Relaxed structures from a DFT study of an adlayer of SiH3 on Ru(10-15)

They can include metastable forms and reference structures, such as a clean host or a free molecule. Learned potentials proposed many of the starting structures, and made any amorphous part.

A slab (H3Ru80Si), relaxed in rev-vdW-DF2 with the first 40 atoms held:
84
Lattice="12.5651 0 0 -1.1695 10.7792 0 0 0 22.5" pbc="T T F"
Ru 6.883 0.747 6
Ru 6.591 3.442 6
Ru 6.299 6.136 6
Ru 6.006 8.831 6
Ru 0.308 0.034 6.134
Ru 0.016 2.728 6.134
Ru -0.276 5.423 6.134
Ru -0.569 8.118 6.134
Ru 4.544 1.856 6.804
Ru 4.252 4.551 6.804
Ru 3.96 7.246 6.804
Ru 3.667 9.941 6.804
Ru 10.535 1.143 6.937
Ru 10.242 3.838 6.937
Ru 9.95 6.533 6.937
Ru 9.657 9.227 6.937
Ru 2.498 0.271 7.607
Ru 2.205 2.966 7.607
Ru 1.913 5.661 7.607
Ru 1.621 8.355 7.607
Ru 8.196 2.252 7.741
Ru 7.903 4.947 7.741
Ru 7.611 7.642 7.741
Ru 7.318 10.337 7.741
Ru 0.159 1.381 8.411
Ru -0.134 4.075 8.411
Ru -0.426 6.77 8.411
Ru -0.718 9.465 8.411
Ru 6.149 0.667 8.544
Ru 5.857 3.362 8.544
Ru 5.564 6.057 8.544
Ru 5.272 8.752 8.544
Ru 10.385 2.49 9.214
Ru 10.092 5.185 9.214
Ru 9.8 7.88 9.214
Ru 9.508 10.574 9.214
Ru 3.81 1.777 9.348
Ru 3.518 4.471 9.348
Ru 3.225 7.166 9.348
Ru 2.933 9.861 9.348
Ru 8.343 0.905 10.017
Ru 8.06 3.598 10.002
Ru 7.759 6.296 10.006
Ru 7.472 8.993 10.003
Ru 1.754 0.192 10.121
Ru 1.469 2.886 10.112
Ru 1.186 5.577 10.121
Ru 0.892 8.28 10.121
Ru 5.986 2.02 10.789
Ru 5.71 4.706 10.794
Ru 5.414 7.406 10.795
Ru 5.117 10.095 10.807
Ru 11.963 1.297 10.924
Ru 11.672 3.999 10.916
Ru 11.38 6.687 10.933
Ru 11.09 9.379 10.921
Ru 3.946 0.414 11.59
Ru 3.632 3.119 11.642
Ru 3.345 5.811 11.648
Ru 3.045 8.501 11.647
Ru 9.335 5.103 11.741
Ru 9.042 7.799 11.741
Ru 9.612 2.414 11.753
Ru 8.746 10.48 11.755
Ru 1.266 4.237 12.329
Ru 0.995 6.92 12.326
Ru 1.59 1.539 12.432
Ru 0.678 9.58 12.353
Ru 7.535 0.816 12.488
Ru 7.291 3.548 12.461
Ru 6.954 6.206 12.471
Ru 6.683 8.913 12.466
Ru 11.833 2.679 13.084
Ru 11.594 5.338 13.07
Ru 11.292 8.044 13.071
Ru 10.949 10.701 13.09
Ru 5.034 4.648 13.233
Ru 4.737 7.338 13.229
Ru 5.349 1.974 13.314
Ru 4.434 10.001 13.252
Si 3.353 0.786 13.925
H 0.499 1.444 13.901
H 4.26 2.242 14.606
H 3.036 0.185 15.263

A slab (H3Ru80Si), relaxed in rev-vdW-DF2 with the first 40 atoms held:
84
Lattice="12.5651 0 0 -1.1695 10.7792 0 0 0 22.5" pbc="T T F"
Ru 6.883 0.747 6
Ru 6.591 3.442 6
Ru 6.299 6.136 6
Ru 6.006 8.831 6
Ru 0.308 0.034 6.134
Ru 0.016 2.728 6.134
Ru -0.276 5.423 6.134
Ru -0.569 8.118 6.134
Ru 4.544 1.856 6.804
Ru 4.252 4.551 6.804
Ru 3.96 7.246 6.804
Ru 3.667 9.941 6.804
Ru 10.535 1.143 6.937
Ru 10.242 3.838 6.937
Ru 9.95 6.533 6.937
Ru 9.657 9.227 6.937
Ru 2.498 0.271 7.607
Ru 2.205 2.966 7.607
Ru 1.913 5.661 7.607
Ru 1.621 8.355 7.607
Ru 8.196 2.252 7.741
Ru 7.903 4.947 7.741
Ru 7.611 7.642 7.741
Ru 7.318 10.337 7.741
Ru 0.159 1.381 8.411
Ru -0.134 4.075 8.411
Ru -0.426 6.77 8.411
Ru -0.718 9.465 8.411
Ru 6.149 0.667 8.544
Ru 5.857 3.362 8.544
Ru 5.564 6.057 8.544
Ru 5.272 8.752 8.544
Ru 10.385 2.49 9.214
Ru 10.092 5.185 9.214
Ru 9.8 7.88 9.214
Ru 9.508 10.574 9.214
Ru 3.81 1.777 9.348
Ru 3.518 4.471 9.348
Ru 3.225 7.166 9.348
Ru 2.933 9.861 9.348
Ru 8.346 0.906 10.005
Ru 8.059 3.603 10.004
Ru 7.757 6.294 10.018
Ru 7.474 8.99 10.002
Ru 1.761 0.19 10.114
Ru 1.473 2.884 10.113
Ru 1.163 5.58 10.118
Ru 0.888 8.278 10.113
Ru 6.003 2.017 10.798
Ru 5.7 4.703 10.81
Ru 5.406 7.41 10.81
Ru 5.126 10.098 10.799
Ru 11.967 1.301 10.935
Ru 11.675 3.996 10.931
Ru 11.388 6.687 10.931
Ru 11.089 9.38 10.933
Ru 3.353 5.819 11.54
Ru 3.908 0.424 11.627
Ru 3.626 3.11 11.643
Ru 3.041 8.519 11.642
Ru 9.626 2.404 11.746
Ru 9.038 7.799 11.747
Ru 8.75 10.493 11.741
Ru 9.324 5.103 11.758
Ru 1.574 1.532 12.327
Ru 0.694 9.62 12.328
Ru 1.288 4.209 12.379
Ru 0.994 6.944 12.382
Ru 7.554 0.822 12.464
Ru 7.295 3.516 12.478
Ru 6.952 6.207 12.485
Ru 6.708 8.911 12.476
Ru 11.877 2.65 13.08
Ru 11.551 5.346 13.08
Ru 11.291 8.041 13.078
Ru 11.012 10.74 13.078
Ru 5.315 1.9 13.23
Ru 4.429 10.066 13.23
Ru 4.991 4.661 13.267
Ru 4.705 7.298 13.268
Si 2.676 5.735 13.86
H 6.119 3.401 14.051
H 5.538 8.772 14.051
H 2.516 5.728 15.357

A slab (H3Ru80Si), relaxed in rev-vdW-DF2 with the first 40 atoms held:
84
Lattice="12.5651 0 0 -1.1695 10.7792 0 0 0 22.5" pbc="T T F"
Ru 6.883 0.747 6
Ru 6.591 3.442 6
Ru 6.299 6.136 6
Ru 6.006 8.831 6
Ru 0.308 0.034 6.134
Ru 0.016 2.728 6.134
Ru -0.276 5.423 6.134
Ru -0.569 8.118 6.134
Ru 4.544 1.856 6.804
Ru 4.252 4.551 6.804
Ru 3.96 7.246 6.804
Ru 3.667 9.941 6.804
Ru 10.535 1.143 6.937
Ru 10.242 3.838 6.937
Ru 9.95 6.533 6.937
Ru 9.657 9.227 6.937
Ru 2.498 0.271 7.607
Ru 2.205 2.966 7.607
Ru 1.913 5.661 7.607
Ru 1.621 8.355 7.607
Ru 8.196 2.252 7.741
Ru 7.903 4.947 7.741
Ru 7.611 7.642 7.741
Ru 7.318 10.337 7.741
Ru 0.159 1.381 8.411
Ru -0.134 4.075 8.411
Ru -0.426 6.77 8.411
Ru -0.718 9.465 8.411
Ru 6.149 0.667 8.544
Ru 5.857 3.362 8.544
Ru 5.564 6.057 8.544
Ru 5.272 8.752 8.544
Ru 10.385 2.49 9.214
Ru 10.092 5.185 9.214
Ru 9.8 7.88 9.214
Ru 9.508 10.574 9.214
Ru 3.81 1.777 9.348
Ru 3.518 4.471 9.348
Ru 3.225 7.166 9.348
Ru 2.933 9.861 9.348
Ru 8.34 0.897 10.005
Ru 8.046 3.608 10.005
Ru 7.758 6.289 10.01
Ru 7.464 8.994 10.01
Ru 1.767 0.191 10.112
Ru 1.475 2.886 10.116
Ru 1.182 5.581 10.109
Ru 0.895 8.276 10.11
Ru 5.995 2.015 10.807
Ru 5.695 4.72 10.791
Ru 5.424 7.405 10.803
Ru 5.113 10.087 10.792
Ru 11.968 1.302 10.942
Ru 11.676 3.99 10.941
Ru 11.383 6.688 10.932
Ru 11.09 9.383 10.932
Ru 3.926 0.428 11.644
Ru 3.633 3.118 11.644
Ru 9.645 2.409 11.711
Ru 9.348 5.125 11.738
Ru 3.337 5.814 11.656
Ru 9.036 7.795 11.739
Ru 3.047 8.514 11.655
Ru 8.767 10.473 11.737
Ru 1.57 1.53 12.329
Ru 1.282 4.23 12.326
Ru 0.995 6.917 12.316
Ru 0.696 9.624 12.319
Ru 6.961 6.226 12.471
Ru 6.673 8.889 12.472
Ru 7.551 0.792 12.563
Ru 7.253 3.545 12.564
Ru 11.878 2.653 13.097
Ru 11.607 5.362 13.086
Ru 11.302 8.042 13.083
Ru 11.021 10.725 13.087
Ru 5.235 1.931 13.247
Ru 4.982 4.653 13.237
Ru 4.722 7.33 13.231
Ru 4.404 9.999 13.239
Si 8.897 2.331 13.924
H 7.963 0.807 14.224
H 7.655 3.616 14.225
H 9.309 2.376 15.36

A slab (H3Ru80Si), relaxed in rev-vdW-DF2 with the first 40 atoms held:
84
Lattice="12.5651 0 0 -1.1695 10.7792 0 0 0 22.5" pbc="T T F"
Ru 6.883 0.747 6
Ru 6.591 3.442 6
Ru 6.299 6.136 6
Ru 6.006 8.831 6
Ru 0.308 0.034 6.134
Ru 0.016 2.728 6.134
Ru -0.276 5.423 6.134
Ru -0.569 8.118 6.134
Ru 4.544 1.856 6.804
Ru 4.252 4.551 6.804
Ru 3.96 7.246 6.804
Ru 3.667 9.941 6.804
Ru 10.535 1.143 6.937
Ru 10.242 3.838 6.937
Ru 9.95 6.533 6.937
Ru 9.657 9.227 6.937
Ru 2.498 0.271 7.607
Ru 2.205 2.966 7.607
Ru 1.913 5.661 7.607
Ru 1.621 8.355 7.607
Ru 8.196 2.252 7.741
Ru 7.903 4.947 7.741
Ru 7.611 7.642 7.741
Ru 7.318 10.337 7.741
Ru 0.159 1.381 8.411
Ru -0.134 4.075 8.411
Ru -0.426 6.77 8.411
Ru -0.718 9.465 8.411
Ru 6.149 0.667 8.544
Ru 5.857 3.362 8.544
Ru 5.564 6.057 8.544
Ru 5.272 8.752 8.544
Ru 10.385 2.49 9.214
Ru 10.092 5.185 9.214
Ru 9.8 7.88 9.214
Ru 9.508 10.574 9.214
Ru 3.81 1.777 9.348
Ru 3.518 4.471 9.348
Ru 3.225 7.166 9.348
Ru 2.933 9.861 9.348
Ru 8.347 0.906 10.01
Ru 8.058 3.601 10.012
Ru 7.762 6.296 10.008
Ru 7.464 8.99 9.994
Ru 1.757 0.191 10.112
Ru 1.476 2.887 10.119
Ru 1.183 5.579 10.119
Ru 0.88 8.273 10.113
Ru 6.001 2.016 10.794
Ru 5.713 4.711 10.793
Ru 5.418 7.405 10.795
Ru 5.122 10.099 10.796
Ru 11.974 1.319 10.92
Ru 11.671 3.993 10.945
Ru 11.394 6.67 10.92
Ru 11.109 9.385 10.922
Ru 3.921 0.426 11.644
Ru 3.631 3.12 11.644
Ru 3.339 5.816 11.646
Ru 3.043 8.51 11.644
Ru 9.633 2.4 11.74
Ru 9.337 5.111 11.741
Ru 9.037 7.801 11.736
Ru 8.744 10.487 11.738
Ru 1.58 1.551 12.322
Ru 1.286 4.228 12.322
Ru 0.997 6.907 12.322
Ru 0.737 9.622 12.37
Ru 7.546 0.821 12.47
Ru 7.255 3.515 12.47
Ru 6.965 6.211 12.47
Ru 6.676 8.905 12.467
Ru 12.099 0.031 13.135
Ru 11.887 2.673 13.093
Ru 11.597 5.329 13.092
Ru 11.239 7.957 13.135
Ru 5.32 1.94 13.229
Ru 5.028 4.636 13.228
Ru 4.735 7.332 13.227
Ru 4.435 10.025 13.229
Si -0.228 9.52 14.556
H 12.297 0.03 14.85
H 11.433 8.004 14.85
H 0.343 9.583 15.934

A slab (H3Ru80Si), relaxed in rev-vdW-DF2 with the first 40 atoms held:
84
Lattice="12.5651 0 0 -1.1695 10.7792 0 0 0 22.5" pbc="T T F"
Ru 6.883 0.747 6
Ru 6.591 3.442 6
Ru 6.299 6.136 6
Ru 6.006 8.831 6
Ru 0.308 0.034 6.134
Ru 0.016 2.728 6.134
Ru -0.276 5.423 6.134
Ru -0.569 8.118 6.134
Ru 4.544 1.856 6.804
Ru 4.252 4.551 6.804
Ru 3.96 7.246 6.804
Ru 3.667 9.941 6.804
Ru 10.535 1.143 6.937
Ru 10.242 3.838 6.937
Ru 9.95 6.533 6.937
Ru 9.657 9.227 6.937
Ru 2.498 0.271 7.607
Ru 2.205 2.966 7.607
Ru 1.913 5.661 7.607
Ru 1.621 8.355 7.607
Ru 8.196 2.252 7.741
Ru 7.903 4.947 7.741
Ru 7.611 7.642 7.741
Ru 7.318 10.337 7.741
Ru 0.159 1.381 8.411
Ru -0.134 4.075 8.411
Ru -0.426 6.77 8.411
Ru -0.718 9.465 8.411
Ru 6.149 0.667 8.544
Ru 5.857 3.362 8.544
Ru 5.564 6.057 8.544
Ru 5.272 8.752 8.544
Ru 10.385 2.49 9.214
Ru 10.092 5.185 9.214
Ru 9.8 7.88 9.214
Ru 9.508 10.574 9.214
Ru 3.81 1.777 9.348
Ru 3.518 4.471 9.348
Ru 3.225 7.166 9.348
Ru 2.933 9.861 9.348
Ru 8.343 0.905 9.979
Ru 8.051 3.599 10.014
Ru 7.763 6.296 10.009
Ru 7.467 8.99 10.014
Ru 1.763 0.191 10.111
Ru 1.472 2.887 10.112
Ru 1.184 5.581 10.113
Ru 0.888 8.275 10.111
Ru 6.006 2.016 10.775
Ru 5.706 4.708 10.797
Ru 5.412 7.406 10.797
Ru 5.129 10.1 10.776
Ru 11.967 1.299 10.933
Ru 11.674 3.994 10.933
Ru 11.382 6.688 10.934
Ru 11.092 9.382 10.934
Ru 3.912 0.425 11.639
Ru 3.615 3.127 11.627
Ru 3.032 8.501 11.628
Ru 9.624 2.407 11.738
Ru 9.33 5.1 11.743
Ru 3.346 5.816 11.665
Ru 9.039 7.8 11.744
Ru 8.748 10.493 11.737
Ru 1.579 1.532 12.322
Ru 1.277 4.229 12.326
Ru 0.986 6.92 12.326
Ru 0.705 9.619 12.322
Ru 7.579 0.823 12.487
Ru 7.265 3.529 12.469
Ru 6.963 6.21 12.467
Ru 6.683 8.894 12.469
Ru 11.88 2.654 13.077
Ru 11.585 5.347 13.078
Ru 11.298 8.043 13.079
Ru 11.005 10.736 13.078
Ru 5.018 4.652 13.227
Ru 4.729 7.314 13.227
Ru 5.251 1.988 13.279
Ru 4.386 9.966 13.279
Si 6.749 0.732 14.695
H 5.67 2.106 14.954
H 4.824 9.935 14.953
H 7.32 0.795 16.073

A slab (H12Ru80Si4), relaxed in rev-vdW-DF2 with the first 40 atoms held:
96
Lattice="12.5651 0 0 -1.1695 10.7792 0 0 0 22.5" pbc="T T F"
Ru 6.883 0.747 6
Ru 6.591 3.442 6
Ru 6.299 6.136 6
Ru 6.006 8.831 6
Ru 0.308 0.034 6.134
Ru 0.016 2.728 6.134
Ru -0.276 5.423 6.134
Ru -0.569 8.118 6.134
Ru 4.544 1.856 6.804
Ru 4.252 4.551 6.804
Ru 3.96 7.246 6.804
Ru 3.667 9.941 6.804
Ru 10.535 1.143 6.937
Ru 10.242 3.838 6.937
Ru 9.95 6.533 6.937
Ru 9.657 9.227 6.937
Ru 2.498 0.271 7.607
Ru 2.205 2.966 7.607
Ru 1.913 5.661 7.607
Ru 1.621 8.355 7.607
Ru 8.196 2.252 7.741
Ru 7.903 4.947 7.741
Ru 7.611 7.642 7.741
Ru 7.318 10.337 7.741
Ru 0.159 1.381 8.411
Ru -0.134 4.075 8.411
Ru -0.426 6.77 8.411
Ru -0.718 9.465 8.411
Ru 6.149 0.667 8.544
Ru 5.857 3.362 8.544
Ru 5.564 6.057 8.544
Ru 5.272 8.752 8.544
Ru 10.385 2.49 9.214
Ru 10.092 5.185 9.214
Ru 9.8 7.88 9.214
Ru 9.508 10.574 9.214
Ru 3.81 1.777 9.348
Ru 3.518 4.471 9.348
Ru 3.225 7.166 9.348
Ru 2.933 9.861 9.348
Ru 8.31 0.924 9.996
Ru 8.062 3.601 10.013
Ru 7.749 6.299 10.015
Ru 7.445 8.973 9.974
Ru 1.737 0.186 10.138
Ru 1.471 2.881 10.137
Ru 1.169 5.576 10.114
Ru 0.878 8.282 10.134
Ru 5.984 2.025 10.784
Ru 5.703 4.705 10.801
Ru 5.4 7.409 10.799
Ru 5.118 10.093 10.815
Ru 11.976 1.287 10.938
Ru 11.68 3.997 10.933
Ru 11.393 6.669 10.909
Ru 11.092 9.392 10.923
Ru 3.929 0.427 11.56
Ru 3.616 3.129 11.629
Ru 3.353 5.809 11.581
Ru 3.029 8.51 11.627
Ru 8.726 10.495 11.621
Ru 9.039 7.795 11.723
Ru 9.599 2.414 11.786
Ru 9.327 5.115 11.757
Ru 1.566 1.555 12.422
Ru 1.267 4.221 12.393
Ru 0.966 6.921 12.413
Ru 7.305 3.538 12.462
Ru 6.935 6.189 12.489
Ru 0.699 9.63 12.478
Ru 7.561 0.817 12.57
Ru 6.781 8.898 12.551
Ru 11.809 2.678 13.087
Ru 11.52 5.308 13.095
Ru 11.139 7.912 13.143
Ru 10.763 10.768 13.201
Ru 5.256 1.931 13.267
Ru 5.004 4.638 13.265
Ru 4.7 7.312 13.295
Ru 4.364 10.007 13.31
H 1.107 2.849 13.683
Si 3.345 0.238 13.921
Si 2.73 5.958 13.92
Si 8.23 10.507 13.935
H 6.51 0.755 14.081
H 1.356 7.108 14.054
H 7.482 8.884 14.123
H 5.201 3.288 14.437
H 4.277 8.616 14.457
Si -0.378 9.473 14.586
H 11.347 7.856 14.833
H 12.16 0.031 14.885
H 2.441 5.482 15.315
H 3.023 0.506 15.37
H 8.111 10.757 15.405
H 0.125 9.484 15.991

A slab (H12Ru80Si4), relaxed in rev-vdW-DF2 with the first 40 atoms held:
96
Lattice="12.5651 0 0 -1.1695 10.7792 0 0 0 22.5" pbc="T T F"
Ru 6.883 0.747 6
Ru 6.591 3.442 6
Ru 6.299 6.136 6
Ru 6.006 8.831 6
Ru 0.308 0.034 6.134
Ru 0.016 2.728 6.134
Ru -0.276 5.423 6.134
Ru -0.569 8.118 6.134
Ru 4.544 1.856 6.804
Ru 4.252 4.551 6.804
Ru 3.96 7.246 6.804
Ru 3.667 9.941 6.804
Ru 10.535 1.143 6.937
Ru 10.242 3.838 6.937
Ru 9.95 6.533 6.937
Ru 9.657 9.227 6.937
Ru 2.498 0.271 7.607
Ru 2.205 2.966 7.607
Ru 1.913 5.661 7.607
Ru 1.621 8.355 7.607
Ru 8.196 2.252 7.741
Ru 7.903 4.947 7.741
Ru 7.611 7.642 7.741
Ru 7.318 10.337 7.741
Ru 0.159 1.381 8.411
Ru -0.134 4.075 8.411
Ru -0.426 6.77 8.411
Ru -0.718 9.465 8.411
Ru 6.149 0.667 8.544
Ru 5.857 3.362 8.544
Ru 5.564 6.057 8.544
Ru 5.272 8.752 8.544
Ru 10.385 2.49 9.214
Ru 10.092 5.185 9.214
Ru 9.8 7.88 9.214
Ru 9.508 10.574 9.214
Ru 3.81 1.777 9.348
Ru 3.518 4.471 9.348
Ru 3.225 7.166 9.348
Ru 2.933 9.861 9.348
Ru 8.324 0.916 10.018
Ru 8.054 3.596 9.993
Ru 7.74 6.291 10.027
Ru 7.468 8.983 9.997
Ru 1.741 0.191 10.123
Ru 1.471 2.885 10.117
Ru 1.165 5.576 10.123
Ru 0.885 8.276 10.123
Ru 5.982 2.019 10.787
Ru 5.7 4.711 10.784
Ru 5.402 7.398 10.788
Ru 5.106 10.095 10.802
Ru 11.977 1.296 10.944
Ru 11.674 3.999 10.906
Ru 11.389 6.687 10.918
Ru 11.09 9.384 10.924
Ru 3.914 0.409 11.542
Ru 3.326 5.836 11.547
Ru 3.599 3.119 11.614
Ru 3.044 8.512 11.617
Ru 8.747 10.496 11.708
Ru 9.626 2.432 11.753
Ru 9.325 5.098 11.751
Ru 9.021 7.773 11.771
Ru 1.591 1.532 12.445
Ru 1.266 4.233 12.387
Ru 0.99 6.914 12.412
Ru 0.682 9.623 12.416
Ru 7.314 3.545 12.523
Ru 6.925 6.229 12.493
Ru 6.723 8.87 12.546
Ru 7.509 0.813 12.569
Ru 11.847 2.685 13.09
Ru 11.539 5.325 13.07
Ru 11.222 8.021 13.066
Ru 10.935 10.73 13.12
Ru 5.136 1.897 13.332
Ru 4.871 4.676 13.325
Ru 4.628 7.341 13.273
Ru 4.306 9.978 13.294
H 0.505 8.235 13.671
H 0.438 1.445 13.941
Si 2.677 5.71 13.938
Si 8.049 10.409 13.935
Si 3.313 0.307 13.957
H 8.108 3.681 13.994
H 7.941 0.82 14.231
H 7.192 8.86 14.191
H 4.285 8.641 14.486
Si 6.344 3.419 14.691
H 5.431 1.866 14.998
H 5.159 4.775 14.992
H 2.924 0.169 15.403
H 2.325 5.855 15.393
H 8.44 10.451 15.378
H 6.896 3.461 16.072

A slab (H12Ru80Si4), relaxed in rev-vdW-DF2 with the first 40 atoms held:
96
Lattice="12.5651 0 0 -1.1695 10.7792 0 0 0 22.5" pbc="T T F"
Ru 6.883 0.747 6
Ru 6.591 3.442 6
Ru 6.299 6.136 6
Ru 6.006 8.831 6
Ru 0.308 0.034 6.134
Ru 0.016 2.728 6.134
Ru -0.276 5.423 6.134
Ru -0.569 8.118 6.134
Ru 4.544 1.856 6.804
Ru 4.252 4.551 6.804
Ru 3.96 7.246 6.804
Ru 3.667 9.941 6.804
Ru 10.535 1.143 6.937
Ru 10.242 3.838 6.937
Ru 9.95 6.533 6.937
Ru 9.657 9.227 6.937
Ru 2.498 0.271 7.607
Ru 2.205 2.966 7.607
Ru 1.913 5.661 7.607
Ru 1.621 8.355 7.607
Ru 8.196 2.252 7.741
Ru 7.903 4.947 7.741
Ru 7.611 7.642 7.741
Ru 7.318 10.337 7.741
Ru 0.159 1.381 8.411
Ru -0.134 4.075 8.411
Ru -0.426 6.77 8.411
Ru -0.718 9.465 8.411
Ru 6.149 0.667 8.544
Ru 5.857 3.362 8.544
Ru 5.564 6.057 8.544
Ru 5.272 8.752 8.544
Ru 10.385 2.49 9.214
Ru 10.092 5.185 9.214
Ru 9.8 7.88 9.214
Ru 9.508 10.574 9.214
Ru 3.81 1.777 9.348
Ru 3.518 4.471 9.348
Ru 3.225 7.166 9.348
Ru 2.933 9.861 9.348
Ru 8.324 0.887 9.995
Ru 8.031 3.611 9.975
Ru 7.75 6.286 10.021
Ru 7.472 8.994 10.013
Ru 1.75 0.188 10.114
Ru 1.465 2.893 10.143
Ru 1.155 5.577 10.13
Ru 0.891 8.276 10.133
Ru 5.982 2.022 10.804
Ru 5.686 4.707 10.79
Ru 5.414 7.41 10.799
Ru 5.109 10.085 10.787
Ru 11.967 1.299 10.932
Ru 11.68 3.985 10.923
Ru 11.395 6.704 10.909
Ru 11.096 9.39 10.935
Ru 3.939 0.428 11.566
Ru 9.607 2.41 11.65
Ru 3.624 3.109 11.619
Ru 3.334 5.816 11.566
Ru 3.039 8.513 11.628
Ru 9.33 5.103 11.739
Ru 9.018 7.787 11.771
Ru 8.754 10.482 11.757
Ru 1.545 1.528 12.431
Ru 0.992 6.942 12.405
Ru 0.688 9.626 12.403
Ru 7.324 3.557 12.55
Ru 1.288 4.247 12.472
Ru 6.921 6.221 12.496
Ru 6.708 8.887 12.466
Ru 7.537 0.799 12.572
Ru 11.433 5.421 13.139
Ru 11.238 8.058 13.08
Ru 10.941 10.691 13.104
Ru 11.665 2.535 13.188
Ru 5.231 1.917 13.311
Ru 4.955 4.641 13.287
Ru 4.68 7.299 13.265
Ru 4.377 10.015 13.273
H 0.53 8.253 13.674
Si 3.288 0.498 13.932
Si 8.962 2.291 13.935
Si 2.752 5.645 13.933
H 1.927 1.708 14.065
H 7.91 0.754 14.215
H 7.794 3.709 14.167
H 4.802 3.249 14.438
H 4.433 8.638 14.431
Si 0.221 4.06 14.582
H 11.691 5.447 14.844
H 11.89 2.461 14.859
H 3.009 0.137 15.364
H 9.155 2.305 15.417
H 2.416 5.9 15.381
H 0.728 4.071 15.986

A slab (H12Ru80Si4), relaxed in rev-vdW-DF2 with the first 40 atoms held:
96
Lattice="12.5651 0 0 -1.1695 10.7792 0 0 0 22.5" pbc="T T F"
Ru 6.883 0.747 6
Ru 6.591 3.442 6
Ru 6.299 6.136 6
Ru 6.006 8.831 6
Ru 0.308 0.034 6.134
Ru 0.016 2.728 6.134
Ru -0.276 5.423 6.134
Ru -0.569 8.118 6.134
Ru 4.544 1.856 6.804
Ru 4.252 4.551 6.804
Ru 3.96 7.246 6.804
Ru 3.667 9.941 6.804
Ru 10.535 1.143 6.937
Ru 10.242 3.838 6.937
Ru 9.95 6.533 6.937
Ru 9.657 9.227 6.937
Ru 2.498 0.271 7.607
Ru 2.205 2.966 7.607
Ru 1.913 5.661 7.607
Ru 1.621 8.355 7.607
Ru 8.196 2.252 7.741
Ru 7.903 4.947 7.741
Ru 7.611 7.642 7.741
Ru 7.318 10.337 7.741
Ru 0.159 1.381 8.411
Ru -0.134 4.075 8.411
Ru -0.426 6.77 8.411
Ru -0.718 9.465 8.411
Ru 6.149 0.667 8.544
Ru 5.857 3.362 8.544
Ru 5.564 6.057 8.544
Ru 5.272 8.752 8.544
Ru 10.385 2.49 9.214
Ru 10.092 5.185 9.214
Ru 9.8 7.88 9.214
Ru 9.508 10.574 9.214
Ru 3.81 1.777 9.348
Ru 3.518 4.471 9.348
Ru 3.225 7.166 9.348
Ru 2.933 9.861 9.348
Ru 8.344 0.907 9.998
Ru 8.045 3.597 10.021
Ru 7.759 6.296 9.998
Ru 7.46 8.986 10.021
Ru 1.757 0.195 10.134
Ru 1.46 2.889 10.135
Ru 1.172 5.585 10.134
Ru 0.875 8.278 10.135
Ru 5.988 2.004 10.791
Ru 5.69 4.713 10.792
Ru 5.404 7.394 10.791
Ru 5.106 10.102 10.792
Ru 11.975 1.305 10.931
Ru 11.69 3.987 10.895
Ru 11.39 6.695 10.931
Ru 11.105 9.377 10.895
Ru 3.914 0.435 11.635
Ru 3.643 3.125 11.582
Ru 3.33 5.825 11.635
Ru 3.058 8.514 11.582
Ru 9.625 2.404 11.73
Ru 9.322 5.1 11.729
Ru 9.04 7.793 11.73
Ru 8.738 10.49 11.729
Ru 1.247 4.242 12.358
Ru 0.662 9.632 12.358
Ru 7.552 0.809 12.472
Ru 1.615 1.559 12.479
Ru 7.23 3.504 12.492
Ru 6.968 6.199 12.472
Ru 1.03 6.949 12.479
Ru 6.645 8.893 12.492
Ru 11.799 2.696 13.145
Ru 11.489 5.266 13.119
Ru 11.214 8.086 13.145
Ru 10.904 10.656 13.119
Ru 5.348 1.917 13.315
Ru 5.013 4.649 13.288
Ru 4.763 7.307 13.315
Ru 4.428 10.039 13.288
Si 3.179 2.964 13.991
Si 2.595 8.354 13.991
H 3.769 4.747 14.401
H 3.182 10.146 14.397
Si 0.58 1.329 14.618
H 4.242 1.708 14.621
Si -0.004 6.719 14.618
H 3.658 7.096 14.622
H 11.532 5.279 14.837
H 10.948 10.666 14.836
H 12.045 2.657 14.871
H 11.461 8.047 14.871
H 2.586 3.152 15.36
H 2.002 8.545 15.359
H 1.106 1.308 16.014
H 0.521 6.699 16.014
